Relaxed point defects in PbU3Rb4O12 (Im-3m)

Each is one defect in a periodic cell, named by the atoms that it adds and removes. Nearby atoms may have rearranged, and its site needn't be the most stable one. Unless it was free, the lattice is the bulk crystal's, which may come from another functional.

N in place of one O atom (NO47Pb4Rb16U12, charge +1), loosely relaxed in r2SCAN:
80
Lattice="-8.7871 -8.7871 0 -8.7871 0 -8.7871 0 -8.7871 -8.7871" pbc="T T T"
O -13.179 -13.169 -15.653
Rb -15.373 -15.362 -15.362
Rb -10.972 -10.99 -15.372
O -8.805 -8.788 -15.243
O -13.176 -15.654 -13.171
O -15.655 -13.178 -13.18
Pb -13.178 -13.181 -13.182
O -10.708 -13.183 -13.181
O -8.785 -10.965 -13.201
O -13.184 -10.708 -13.192
O -10.959 -8.786 -13.194
U -8.789 -8.788 -13.231
O -6.612 -8.789 -13.188
O -8.789 -6.61 -13.2
O -8.787 -8.788 -11.283
Rb -10.971 -15.372 -10.991
O -8.787 -13.201 -10.967
Rb -15.373 -11 -11
Rb -10.982 -10.963 -10.963
Rb -6.598 -10.962 -10.963
O -13.22 -8.788 -11.005
Rb -10.981 -6.614 -10.961
Rb -6.597 -6.613 -10.962
O -8.788 -4.374 -10.969
O -4.328 -8.787 -10.939
O -13.181 -13.194 -10.708
O -8.799 -15.243 -8.788
O -10.955 -13.194 -8.787
U -8.789 -13.23 -8.788
O -6.612 -13.187 -8.788
O -8.782 -11.282 -8.788
O -13.217 -11.01 -8.787
O -4.329 -10.937 -8.788
Pb -17.499 -8.783 -8.785
N -15.284 -8.787 -8.788
U -13.303 -8.788 -8.788
O -11.364 -8.783 -8.788
Pb -8.783 -8.793 -8.79
O -6.241 -8.789 -8.787
U -4.28 -8.787 -8.787
O -2.181 -8.79 -8.788
O -13.222 -6.571 -8.787
O -4.326 -6.631 -8.788
O -8.796 -6.286 -8.788
O -10.967 -4.379 -8.787
O -6.615 -4.386 -8.788
U -4.394 -4.393 -8.787
U -8.79 -4.342 -8.788
O -8.816 -2.334 -8.788
O -4.392 -4.406 -6.867
O -8.788 -13.2 -6.609
Rb -10.981 -10.962 -6.614
Rb -6.597 -10.961 -6.614
O -13.219 -8.787 -6.574
O -4.327 -8.787 -6.635
Rb -10.979 -6.613 -6.614
Rb -6.597 -6.612 -6.613
Rb -2.184 -6.586 -6.584
O -8.789 -4.373 -6.606
Rb -6.587 -2.214 -6.574
O -8.789 -8.788 -6.288
O -8.786 -10.966 -4.374
U -13.18 -8.787 -4.395
O -10.963 -8.786 -4.381
O -6.613 -8.789 -4.387
U -4.393 -8.787 -4.393
O -4.389 -6.867 -4.404
O -8.79 -6.609 -4.374
U -8.788 -4.394 -4.394
O -6.868 -4.392 -4.394
Pb -4.391 -4.394 -4.393
O -1.921 -4.397 -4.396
U -0.001 -4.394 -4.394
O -4.397 -1.92 -4.386
U -8.79 -8.788 -4.343
O -8.807 -8.788 -2.333
Rb -6.587 -6.574 -2.213
Rb -2.187 -2.204 -2.204
O -4.395 -4.384 -1.922
U -4.393 -4.395 0
